Relaxed structures from a DFT study of one Sc atom on free-standing pristine monolayer 1H-MoTe2

They can include metastable forms and reference structures, such as a clean host or a free molecule. Learned potentials proposed many of the starting structures, and made any amorphous part.

A slab (Mo21ScTe42, net moment 1 μB), relaxed in r2SCAN+rVV10:
64
Lattice="15.928 3.0653 0 -10.6187 12.2614 0 0 0 18" pbc="T T F"
Te 5.312 1.027 6.25
Te 1.766 1.019 6.304
Te -0.006 4.092 6.261
Te 3.54 4.092 6.263
Te 7.078 4.086 6.262
Te 10.618 4.088 6.262
Te 14.15 4.089 6.25
Te -5.308 7.148 6.262
Te 1.766 7.148 6.263
Te 12.389 7.148 6.263
Te -1.775 7.157 6.263
Te 5.31 7.157 6.262
Te 8.845 7.154 6.263
Te -7.082 10.221 6.306
Te -3.536 10.22 6.261
Te 0.003 10.219 6.262
Te 3.537 10.213 6.262
Te 7.079 10.212 6.25
Te -1.777 13.284 6.263
Te 1.762 13.283 6.262
Te 5.31 13.285 6.304
Mo 7.067 2.041 8.061
Mo 10.611 2.043 8.057
Mo -0.049 2.061 8.064
Mo 3.582 2.058 8.064
Mo -1.772 5.115 8.058
Mo 1.765 5.108 8.063
Mo 5.31 5.115 8.056
Mo 8.847 5.109 8.056
Mo 12.394 5.103 8.061
Mo -3.543 8.178 8.064
Mo -0.001 8.175 8.058
Mo 3.533 8.171 8.058
Mo 7.078 8.184 8.061
Mo 10.622 8.171 8.057
Mo -8.851 11.24 8.101
Mo -1.766 11.236 8.058
Mo 1.77 11.239 8.063
Mo 5.318 11.193 8.065
Mo 8.84 11.194 8.065
Mo -5.273 11.272 8.066
Mo 3.502 14.336 8.064
Te 5.32 1.032 9.88
Te 1.767 1.08 9.858
Te -3.54 4.086 9.854
Te -0.012 4.105 9.861
Te 3.548 4.106 9.857
Te 7.079 4.091 9.852
Te 10.613 4.088 9.852
Te 14.143 4.094 9.879
Te -5.3 7.135 9.859
Te 8.848 7.15 9.851
Te -1.771 7.156 9.855
Te 1.765 7.152 9.855
Te 5.308 7.154 9.853
Te -7.032 10.191 9.855
Te -3.521 10.218 9.862
Te 0.001 10.216 9.856
Te 3.528 10.201 9.86
Te 7.079 10.202 9.879
Te -1.773 13.284 9.853
Te 1.747 13.283 9.858
Te 5.259 13.254 9.859
Sc -8.853 11.244 11.75

A slab (Mo21ScTe42, net moment 1 μB), relaxed in r2SCAN+rVV10:
64
Lattice="15.928 3.0653 0 -10.6187 12.2614 0 0 0 18" pbc="T T F"
Te -3.549 4.163 6.45
Te 3.518 4.084 6.501
Te 7.075 4.077 6.468
Te 10.608 4.069 6.492
Te 1.756 7.133 6.501
Te 5.309 7.147 6.467
Te -5.317 7.197 6.489
Te -1.769 7.152 6.521
Te 8.867 7.159 6.472
Te -3.536 10.23 6.511
Te 0.017 10.225 6.514
Te 3.537 10.204 6.503
Te 7.102 10.212 6.49
Te -5.302 13.276 6.496
Te -1.76 13.27 6.484
Te 1.749 1.006 6.62
Te -0.021 4.025 6.574
Te -7.11 10.254 6.573
Te 1.829 13.308 6.604
Te 5.346 13.256 6.592
Te 14.11 4.072 6.681
Mo 7.093 2.035 8.281
Mo 3.6 2.065 8.311
Mo -1.798 5.108 8.324
Mo 1.753 5.111 8.318
Mo 5.312 5.112 8.266
Mo 8.832 5.11 8.262
Mo 12.234 5.295 8.3
Mo 3.543 8.149 8.283
Mo -7.07 8.177 8.316
Mo -3.548 8.187 8.302
Mo 0.003 8.177 8.304
Mo 7.091 8.156 8.264
Mo 10.627 8.223 8.28
Mo 5.33 11.143 8.309
Mo -1.762 11.247 8.304
Mo 1.783 11.204 8.329
Mo -5.289 11.253 8.323
Mo -0.056 14.289 8.317
Mo 0.009 2.04 8.429
Mo -8.848 11.228 8.428
Mo 3.647 14.227 8.445
Te 5.37 1.036 10.109
Te -0.015 4.132 10.149
Te 3.57 4.132 10.09
Te 7.077 4.095 10.063
Te 10.535 4.096 10.091
Te 13.905 4.182 10.086
Te 5.326 7.14 10.066
Te 8.854 7.149 10.056
Te -5.305 7.168 10.105
Te -1.773 7.172 10.098
Te 1.773 7.157 10.099
Te 3.535 10.146 10.11
Te 7.121 10.14 10.096
Te -7.018 10.197 10.142
Te -3.517 10.219 10.107
Te -0.002 10.21 10.11
Te -1.79 13.275 10.115
Te 1.729 13.258 10.132
Te 1.941 1.106 10.199
Te -3.595 4.195 10.15
Te 5.372 13.043 10.244
Sc 15.814 3.114 11.55

A slab (Mo21ScTe42, net moment 1 μB), relaxed in r2SCAN+rVV10:
64
Lattice="15.928 3.0653 0 -10.6187 12.2614 0 0 0 18" pbc="T T F"
Te -3.503 4.062 6.307
Te 0.025 4.137 6.291
Te 3.558 4.072 6.311
Te 7.101 4.071 6.313
Te 10.657 4.072 6.304
Te -5.276 7.121 6.296
Te 5.339 7.129 6.299
Te 8.887 7.127 6.312
Te -1.757 7.159 6.298
Te 1.802 7.161 6.299
Te -7.042 10.18 6.289
Te -3.528 10.217 6.306
Te 0.013 10.202 6.292
Te 3.562 10.203 6.303
Te 7.113 10.187 6.308
Te 1.782 13.247 6.283
Te 5.34 13.227 6.272
Te -5.296 13.276 6.302
Te -1.741 13.277 6.313
Te 1.762 0.991 6.383
Te 14.223 4.049 6.387
Mo 3.594 2.045 8.121
Mo 7.097 2.024 8.104
Mo 0.029 2.186 8.134
Mo -1.76 5.13 8.104
Mo 1.807 5.134 8.106
Mo 5.325 5.098 8.107
Mo 8.883 5.08 8.105
Mo 12.388 5.105 8.121
Mo -7.029 8.146 8.096
Mo 7.106 8.142 8.099
Mo -3.527 8.169 8.096
Mo 0.019 8.17 8.098
Mo 3.577 8.166 8.095
Mo 10.663 8.153 8.106
Mo -8.829 11.099 8.101
Mo -5.303 11.236 8.103
Mo -1.745 11.224 8.097
Mo 1.77 11.22 8.094
Mo 5.337 11.216 8.098
Mo 3.57 14.152 8.1
Mo 0.044 14.294 8.105
Te 14.181 4.013 9.845
Te 1.805 0.953 9.85
Te -3.505 4.076 9.912
Te 3.56 4.084 9.909
Te 7.101 4.07 9.896
Te 10.636 4.065 9.913
Te 0.025 4.215 9.936
Te -5.277 7.13 9.901
Te 5.338 7.141 9.899
Te 8.881 7.13 9.893
Te -1.763 7.179 9.898
Te 1.809 7.182 9.896
Te -7.037 10.167 9.909
Te -3.524 10.215 9.889
Te 0.014 10.203 9.898
Te 3.56 10.203 9.886
Te 7.115 10.187 9.884
Te 1.778 13.232 9.915
Te 5.339 13.212 9.928
Te -5.274 13.267 9.914
Te -1.74 13.269 9.89
Sc 0.024 2.085 11.728

A slab (Mo21ScTe42, net moment 1 μB), relaxed in r2SCAN+rVV10:
64
Lattice="15.928 3.0653 0 -10.6187 12.2614 0 0 0 18" pbc="T T F"
Te 5.609 13.118 6.948
Te -3.519 4.271 7.081
Te -1.916 13.195 7.081
Te 1.798 0.99 7.205
Te 0.032 4.135 7.208
Te 3.549 4.085 7.206
Te 7.089 4.066 7.204
Te 14.194 4.207 7.209
Te 5.354 7.13 7.21
Te 8.902 7.135 7.189
Te -5.284 7.168 7.2
Te -1.718 7.18 7.193
Te 1.816 7.176 7.202
Te -6.983 10.204 7.191
Te -3.51 10.178 7.194
Te 0.01 10.207 7.197
Te 3.613 10.208 7.209
Te 7.157 10.153 7.196
Te 1.708 13.209 7.213
Te -5.322 13.274 7.207
Te 10.644 4.079 7.259
Mo 3.535 2.032 9
Mo 7.08 2.012 9
Mo 0.102 2.102 9
Mo 12.518 2.999 9
Mo 1.797 5.147 9
Mo 5.33 5.079 9
Mo 8.836 5.121 9
Mo -1.771 5.157 9
Mo 12.435 5.537 9
Mo 7.159 8.125 9
Mo -7.038 8.172 9
Mo -3.497 8.154 9
Mo 0.028 8.186 9
Mo 3.595 8.175 9
Mo 10.659 8.19 9
Mo 1.799 11.135 9
Mo -8.724 11.203 9
Mo -5.241 11.221 9
Mo -1.779 11.236 9
Mo 5.42 11.166 9
Sc 4.133 13.997 9
Mo -0.336 14.062 9
Te 10.644 4.079 10.741
Te 1.798 0.99 10.795
Te 0.033 4.135 10.792
Te 3.549 4.085 10.794
Te 7.089 4.067 10.796
Te 14.194 4.207 10.79
Te 5.354 7.13 10.79
Te 8.903 7.135 10.811
Te -5.284 7.168 10.799
Te -1.718 7.18 10.807
Te 1.816 7.176 10.798
Te -6.983 10.204 10.809
Te -3.51 10.178 10.806
Te 0.01 10.207 10.803
Te 3.613 10.208 10.791
Te 7.157 10.153 10.803
Te 1.708 13.209 10.787
Te -5.322 13.274 10.793
Te -3.519 4.271 10.919
Te -1.916 13.195 10.919
Te 5.61 13.118 11.052

A slab (Mo21ScTe42, net moment 1 μB), relaxed in r2SCAN+rVV10:
64
Lattice="15.928 3.0653 0 -10.6187 12.2614 0 0 0 18" pbc="T T F"
Te 1.755 1.42 6.454
Te -6.811 10.053 6.487
Te 7.163 10.167 6.648
Te 5.339 1.067 6.713
Te 3.599 4.236 6.694
Te 1.747 7.166 6.73
Te -3.426 10.222 6.721
Te 3.464 10.179 6.671
Te -3.511 4.06 6.817
Te 7.129 4.122 6.757
Te 10.658 4.096 6.814
Te -0.031 4.176 6.765
Te -5.247 7.096 6.756
Te -1.762 7.171 6.775
Te 5.349 7.202 6.76
Te 8.866 7.156 6.805
Te 0.051 10.242 6.789
Te -1.713 13.297 6.766
Te 14.193 4.01 6.927
Te 1.881 13.323 6.938
Te 5.421 13.281 7.191
Sc -8.236 11.688 8.151
Mo 7.106 2.062 8.53
Mo 3.596 2.217 8.466
Mo 1.795 5.152 8.539
Mo 5.354 5.168 8.546
Mo 3.517 8.161 8.526
Mo 5.332 10.914 8.47
Mo -5.204 11.239 8.467
Mo 8.898 11.163 8.528
Mo 10.609 2.058 8.61
Mo -0.001 2.162 8.564
Mo 8.871 5.114 8.593
Mo 12.403 5.111 8.64
Mo -1.763 5.156 8.598
Mo -3.537 8.199 8.558
Mo 0.012 8.183 8.567
Mo 10.646 8.177 8.593
Mo 7.096 8.263 8.566
Mo 1.817 11.214 8.621
Mo -1.718 11.252 8.574
Mo 3.57 14.302 8.868
Mo 6.287 12.882 9.713
Te 5.292 1.048 10.256
Te 1.819 1.106 10.317
Te 3.575 4.151 10.342
Te 5.32 7.196 10.339
Te -6.989 10.198 10.325
Te -3.513 10.25 10.347
Te -3.524 4.12 10.409
Te 7.083 4.092 10.355
Te 10.615 4.097 10.419
Te 0.04 4.163 10.375
Te -5.284 7.158 10.371
Te -1.769 7.196 10.376
Te 1.783 7.163 10.357
Te 8.841 7.177 10.368
Te 0.015 10.199 10.387
Te 3.574 10.157 10.375
Te -1.801 13.295 10.374
Te 14.226 4.245 10.458
Te 7.13 10.308 10.484
Te 1.655 13.226 10.455
Te 4.693 13.584 11.546

A slab (Mo21ScTe42, net moment 1 μB), relaxed in r2SCAN+rVV10:
64
Lattice="15.928 3.0653 0 -10.6187 12.2614 0 0 0 18" pbc="T T F"
Te 1.772 1.364 6.949
Te -5.15 7.07 7.081
Te 3.379 10.144 7.081
Te 5.29 1.091 7.209
Te -3.516 4.081 7.206
Te 7.086 4.138 7.209
Te 10.625 4.097 7.206
Te 14.181 4.128 7.205
Te -0.027 4.178 7.191
Te 3.566 4.188 7.197
Te -1.741 7.198 7.194
Te 1.753 7.167 7.199
Te 5.307 7.208 7.189
Te 8.87 7.172 7.205
Te -6.975 10.202 7.213
Te -3.527 10.232 7.196
Te -0.041 10.249 7.193
Te -1.805 13.312 7.202
Te 1.721 13.288 7.207
Te 5.196 13.255 7.21
Te 7.083 10.245 7.258
Mo 10.582 2.047 9
Mo 7.059 2.093 9
Mo -0.021 2.17 9
Mo 3.556 2.177 9
Mo 1.76 5.148 9
Mo 8.873 5.141 9
Mo 12.41 5.112 9
Mo -1.78 5.178 9
Mo 5.322 5.203 9
Mo -6.691 8.004 9
Mo -3.523 8.169 9
Mo 0.006 8.22 9
Mo 3.514 8.201 9
Mo 7.084 8.159 9
Mo 10.656 8.19 9
Mo 4.925 11.066 9
Mo 1.738 11.215 9
Mo -5.224 11.318 9
Mo -1.787 11.258 9
Sc -8.869 11.906 9
Mo 7.081 12.407 9
Mo 3.445 14.365 9
Te 7.084 10.245 10.742
Te 5.29 1.091 10.791
Te -3.516 4.081 10.794
Te 7.086 4.138 10.79
Te 10.625 4.097 10.793
Te 14.181 4.128 10.794
Te -0.027 4.178 10.808
Te 3.566 4.188 10.803
Te -1.741 7.198 10.806
Te 1.753 7.167 10.8
Te 5.307 7.208 10.81
Te 8.871 7.172 10.795
Te -6.975 10.202 10.786
Te -3.527 10.232 10.803
Te -0.04 10.249 10.806
Te -1.805 13.312 10.797
Te 1.721 13.287 10.793
Te 5.196 13.255 10.789
Te -5.15 7.07 10.919
Te 3.379 10.144 10.918
Te 1.771 1.364 11.051

A slab (Mo21ScTe42, net moment 1 μB), relaxed in r2SCAN+rVV10:
64
Lattice="15.928 3.0653 0 -10.6187 12.2614 0 0 0 18" pbc="T T F"
Te 1.761 13.296 5.656
Te 10.608 4.102 5.798
Te 14.159 4.075 5.817
Te 0.009 10.228 5.808
Te 3.522 10.222 5.795
Te -1.803 13.29 5.773
Te 5.324 13.288 5.772
Te 1.766 1.025 5.886
Te 5.301 1.036 5.876
Te -3.537 4.094 5.876
Te -0.002 4.078 5.889
Te 3.527 4.094 5.89
Te 7.064 4.1 5.886
Te 8.842 7.148 5.873
Te -5.31 7.151 5.868
Te -1.762 7.158 5.876
Te 1.76 7.157 5.895
Te 5.29 7.159 5.881
Te -7.082 10.223 5.863
Te -3.547 10.217 5.872
Te 7.078 10.216 5.874
Mo 1.789 11.375 7.526
Mo 0.028 14.242 7.502
Mo 3.492 14.195 7.519
Mo 12.383 5.069 7.623
Mo -8.887 11.217 7.645
Mo -1.732 11.282 7.61
Mo 5.25 11.284 7.606
Mo -0.028 2.012 7.663
Mo 3.541 2.05 7.683
Mo 7.109 2.037 7.652
Mo -1.764 5.115 7.677
Mo 1.76 5.105 7.69
Mo 5.288 5.122 7.685
Mo 8.864 5.088 7.654
Mo -7.076 8.187 7.661
Mo -3.537 8.169 7.666
Mo 0 8.224 7.66
Mo 3.524 8.231 7.658
Mo 7.069 8.166 7.669
Mo 10.609 8.173 7.667
Mo -5.321 11.254 7.664
Te 14.09 3.948 9.407
Te 10.669 3.978 9.411
Te 12.385 7.117 9.44
Te -3.507 10.243 9.426
Te 7.033 10.247 9.421
Te 0.065 10.358 9.414
Te 3.473 10.358 9.426
Te -1.667 13.281 9.429
Te 5.197 13.271 9.44
Te 1.751 0.998 9.455
Te 5.334 1.027 9.463
Te -0.02 4.057 9.473
Te 3.53 4.09 9.489
Te 7.087 4.084 9.454
Te 8.848 7.134 9.46
Te -5.314 7.155 9.463
Te -1.758 7.178 9.466
Te 1.761 7.186 9.461
Te 5.283 7.19 9.468
Te -7.103 10.225 9.456
Sc 1.693 13.389 9.809
Te 2.046 12.989 12.344

A slab (Mo21ScTe42, net moment 1 μB), relaxed in r2SCAN+rVV10:
64
Lattice="15.928 3.0653 0 -10.6187 12.2614 0 0 0 18" pbc="T T F"
Te 5.356 12.6 6.455
Te 1.669 1.021 7.515
Te 7.185 10.148 7.545
Te 3.368 10.198 7.544
Te -0.017 4.104 7.629
Te 3.522 4.069 7.633
Te 7.073 4.087 7.646
Te -1.808 7.13 7.625
Te 1.734 7.149 7.593
Te 5.302 7.145 7.582
Te 8.853 7.12 7.626
Te -5.3 7.174 7.614
Te -3.555 10.223 7.644
Te -0.087 10.213 7.627
Te -7.042 10.277 7.626
Te 10.603 4.058 7.743
Te 14.131 4.17 7.672
Te 12.347 7.158 7.653
Te -5.353 13.269 7.664
Te -1.846 13.281 7.659
Te 1.66 13.281 7.678
Mo 5.175 14.329 8.289
Mo 5.296 11.269 9.133
Mo 3.453 2.014 9.436
Mo -1.792 5.097 9.442
Mo 1.753 5.13 9.408
Mo 5.294 5.126 9.408
Mo -7.08 8.227 9.38
Mo -3.553 8.18 9.434
Mo -0.045 8.155 9.403
Mo 3.53 8.186 9.361
Mo 7.071 8.159 9.391
Mo 10.582 8.212 9.426
Mo 1.667 11.181 9.436
Mo 0.043 2.121 9.471
Mo 7.004 2.053 9.455
Mo 8.819 5.124 9.47
Mo 12.337 5.196 9.53
Mo -5.286 11.225 9.476
Mo -1.821 11.239 9.463
Mo -8.574 11.426 9.532
Mo -0.182 14.267 9.534
Sc 2.844 14.6 9.839
Te 5.258 13.383 10.811
Te 3.588 10.288 11.073
Te 6.988 10.295 11.063
Te 5.246 1.031 11.241
Te 3.528 4.1 11.197
Te 7.024 4.114 11.244
Te 0.016 4.165 11.244
Te -1.79 7.147 11.226
Te -5.355 7.182 11.211
Te 1.779 7.19 11.184
Te 5.282 7.183 11.187
Te 8.808 7.195 11.234
Te -0.061 10.146 11.236
Te 10.565 4.09 11.286
Te -3.6 4.179 11.278
Te -7.007 10.171 11.331
Te -3.539 10.189 11.273
Te -1.93 13.26 11.307
Te 1.772 1.123 11.355
Te 14.165 4.392 11.506
Te 1.431 13.073 11.545

A slab (Mo21ScTe42, net moment 1 μB), relaxed in r2SCAN+rVV10:
64
Lattice="15.928 3.0653 0 -10.6187 12.2614 0 0 0 18" pbc="T T F"
Sc 3.69 14.376 6.396
Te 13.974 4.614 7.384
Te 5.701 12.859 7.39
Te -0.006 4.285 7.644
Te 1.602 0.935 7.681
Te -3.634 4.29 7.714
Te 7.205 10.019 7.742
Te -6.903 10.141 7.665
Te 7.035 4.045 7.816
Te 10.526 4.028 7.801
Te 3.49 4.067 7.767
Te 5.291 7.112 7.816
Te 8.851 7.088 7.819
Te -5.293 7.171 7.79
Te -1.784 7.228 7.791
Te 1.756 7.178 7.805
Te -3.49 10.244 7.829
Te 3.468 10.175 7.804
Te 0.024 10.271 7.848
Te -5.347 13.255 7.761
Te -1.765 13.27 7.842
Te 2.075 13.468 8.34
Mo 4.727 14.98 8.936
Mo -0.113 2.296 9.419
Mo -8.677 11.044 9.434
Mo 3.451 1.992 9.512
Mo -1.783 5.144 9.54
Mo 12.229 5.307 9.469
Mo 5.395 11.017 9.478
Mo 7.011 1.99 9.598
Mo 1.722 5.108 9.568
Mo 5.252 5.064 9.59
Mo 8.811 5.07 9.615
Mo 7.096 8.096 9.615
Mo -7.067 8.17 9.559
Mo -3.557 8.192 9.609
Mo -0.021 8.189 9.61
Mo 3.529 8.155 9.607
Mo 10.593 8.22 9.605
Mo -5.322 11.227 9.583
Mo 10.508 2.052 9.705
Mo -1.747 11.247 9.655
Mo 1.758 11.159 9.727
Te 14.048 3.977 10.968
Te 5.196 13.25 10.987
Te 1.585 0.936 11.147
Te 3.461 4.005 11.345
Te 5.187 1.01 11.362
Te 7.02 4.042 11.392
Te -3.547 4.134 11.373
Te -0.049 4.103 11.382
Te 10.623 4.133 11.397
Te -1.793 7.148 11.385
Te 1.752 7.131 11.389
Te 5.287 7.093 11.4
Te 8.85 7.115 11.416
Te -5.332 7.175 11.404
Te -7.084 10.197 11.398
Te -3.564 10.23 11.41
Te 3.603 10.187 11.413
Te 7.108 10.173 11.376
Te -0.033 10.167 11.481
Te -1.866 13.28 11.471
Te 1.588 13.185 11.604

A slab (Mo21ScTe42, net moment 1 μB), relaxed in r2SCAN+rVV10:
64
Lattice="15.928 3.0653 0 -10.6187 12.2614 0 0 0 18" pbc="T T F"
Te -6.924 10.123 7.038
Te 0.001 4.278 7.066
Te 1.61 13.189 7.065
Te 1.854 1.093 7.204
Te -3.527 4.103 7.2
Te 3.532 4.142 7.21
Te 7.059 4.085 7.203
Te 10.591 4.06 7.207
Te 14.091 4.117 7.242
Te -5.298 7.124 7.208
Te 8.863 7.126 7.203
Te -1.793 7.182 7.198
Te 1.774 7.2 7.196
Te 5.317 7.171 7.205
Te -3.523 10.225 7.204
Te -0.03 10.194 7.195
Te 3.507 10.217 7.202
Te 7.106 10.188 7.204
Te 5.313 13.176 7.205
Te -5.298 13.278 7.2
Te -1.805 13.278 7.195
Mo 7.065 2.032 9
Mo 3.623 2.102 9
Mo 0.016 2.502 9
Mo 5.305 5.138 9
Mo 8.83 5.082 9
Mo 12.311 5.148 9
Mo -1.746 5.154 9
Mo 1.734 5.18 9
Mo -7.051 8.194 9
Mo -3.552 8.188 9
Mo -0.018 8.174 9
Mo 3.536 8.197 9
Mo 7.11 8.162 9
Mo 10.632 8.158 9
Mo -8.41 10.999 9
Mo 5.317 11.137 9
Mo -5.323 11.207 9
Mo -1.769 11.244 9
Mo 1.704 11.239 9
Sc -10.585 12.243 9
Mo 3.163 14.046 9
Mo -0.029 14.249 9
Te 1.854 1.094 10.796
Te -3.527 4.103 10.8
Te 3.532 4.142 10.79
Te 7.06 4.085 10.797
Te 10.591 4.06 10.793
Te 14.091 4.117 10.759
Te -5.298 7.124 10.792
Te 8.863 7.126 10.797
Te -1.793 7.182 10.802
Te 1.774 7.2 10.804
Te 5.317 7.171 10.795
Te -3.523 10.225 10.796
Te -0.03 10.194 10.805
Te 3.507 10.217 10.798
Te 7.106 10.187 10.796
Te 5.313 13.176 10.795
Te -5.298 13.278 10.8
Te -1.805 13.278 10.805
Te 0.001 4.279 10.934
Te 1.609 13.188 10.935
Te -6.923 10.123 10.962

A slab (Mo21ScTe42, net moment 1 μB), relaxed in r2SCAN+rVV10:
64
Lattice="15.928 3.0653 0 -10.6187 12.2614 0 0 0 18" pbc="T T F"
Te 1.443 1.128 5.654
Sc 1.885 0.936 8.199
Te -3.507 4.049 8.544
Te 7.064 4.052 8.549
Te 10.659 4.06 8.533
Te -1.758 7.099 8.539
Te 5.296 7.095 8.541
Te 8.852 7.126 8.515
Te -5.329 7.151 8.533
Te 0 10.189 8.54
Te 3.553 10.201 8.55
Te -1.793 13.261 8.541
Te 5.174 1.003 8.594
Te 0.087 3.937 8.584
Te 3.478 3.968 8.569
Te 14.316 4.049 8.586
Te 1.77 7.078 8.582
Te -3.572 10.207 8.563
Te 7.064 10.21 8.55
Te -7.162 10.305 8.594
Te 1.811 13.277 8.581
Te 5.351 13.35 8.569
Mo 7.045 2.009 10.346
Mo -1.727 5.054 10.346
Mo 8.865 5.088 10.317
Mo 12.439 5.064 10.343
Mo -3.542 8.135 10.329
Mo -0.011 8.145 10.339
Mo 3.554 8.145 10.341
Mo 7.079 8.135 10.321
Mo 10.617 8.152 10.315
Mo -1.771 11.218 10.336
Mo 1.775 11.201 10.342
Mo 8.831 11.245 10.343
Mo -0.008 14.286 10.332
Mo 1.783 5.018 10.397
Mo 5.279 5.055 10.353
Mo -5.346 11.229 10.38
Mo 5.307 11.249 10.358
Mo 3.6 14.298 10.397
Mo 0.117 1.953 10.478
Mo 3.447 2.028 10.495
Mo -8.912 11.286 10.493
Te 7.092 4.061 12.116
Te 10.631 4.068 12.12
Te -5.319 7.124 12.116
Te -1.773 7.114 12.13
Te 1.768 7.128 12.133
Te 5.321 7.12 12.13
Te 8.857 7.126 12.114
Te 12.394 7.125 12.11
Te -3.538 10.183 12.128
Te -0.006 10.19 12.136
Te 3.54 10.186 12.14
Te 7.079 10.184 12.12
Te -1.778 13.262 12.128
Te 1.762 13.255 12.13
Te -0.001 4.047 12.204
Te 3.557 4.078 12.232
Te 14.171 4.071 12.201
Te -7.085 10.185 12.195
Te 5.297 13.233 12.235
Te -5.306 13.257 12.197
Te 1.78 0.988 12.346

A slab (Mo21ScTe42, net moment 1 μB), relaxed in r2SCAN+rVV10:
64
Lattice="15.928 3.0653 0 -10.6187 12.2614 0 0 0 18" pbc="T T F"
Te 1.479 13.121 6.949
Te -0.001 4.274 7.081
Te -6.927 10.124 7.082
Te 10.576 4.044 7.209
Te -3.551 4.099 7.197
Te 3.519 4.104 7.205
Te 7.039 4.076 7.21
Te 14.128 4.194 7.213
Te -5.309 7.11 7.193
Te 8.849 7.116 7.202
Te -1.816 7.162 7.194
Te 1.771 7.184 7.207
Te 5.305 7.161 7.206
Te -3.537 10.204 7.2
Te -0.058 10.157 7.191
Te 3.501 10.225 7.205
Te 7.107 10.182 7.208
Te 5.398 13.208 7.21
Te -5.349 13.261 7.189
Te -1.863 13.264 7.197
Te 1.752 1.02 7.259
Mo 6.998 2.015 9
Mo 3.559 2.064 9
Mo -0.039 2.472 9
Mo -1.766 5.134 9
Mo 1.745 5.14 9
Mo 5.277 5.122 9
Mo 8.824 5.075 9
Mo 12.285 5.151 9
Mo -0.048 8.14 9
Mo 7.101 8.148 9
Mo -7.035 8.167 9
Mo -3.576 8.164 9
Mo 3.534 8.199 9
Mo 10.618 8.159 9
Mo -8.499 11.001 9
Mo 5.311 11.137 9
Mo -5.313 11.213 9
Mo -1.791 11.22 9
Mo 1.677 11.166 9
Sc 2.978 13.962 9
Mo -0.117 14.261 9
Mo 5.19 15.263 9
Te 1.752 1.02 10.742
Te 10.576 4.044 10.791
Te -3.551 4.099 10.803
Te 3.519 4.104 10.796
Te 7.039 4.076 10.79
Te 14.128 4.194 10.787
Te -5.309 7.11 10.807
Te 8.849 7.116 10.798
Te -1.816 7.162 10.806
Te 1.771 7.184 10.793
Te 5.305 7.162 10.794
Te -3.537 10.204 10.8
Te -0.057 10.157 10.809
Te 3.5 10.225 10.795
Te 7.107 10.182 10.792
Te 5.398 13.208 10.79
Te -5.348 13.261 10.811
Te -1.863 13.264 10.803
Te -0.001 4.274 10.919
Te -6.927 10.124 10.918
Te 1.479 13.122 11.051
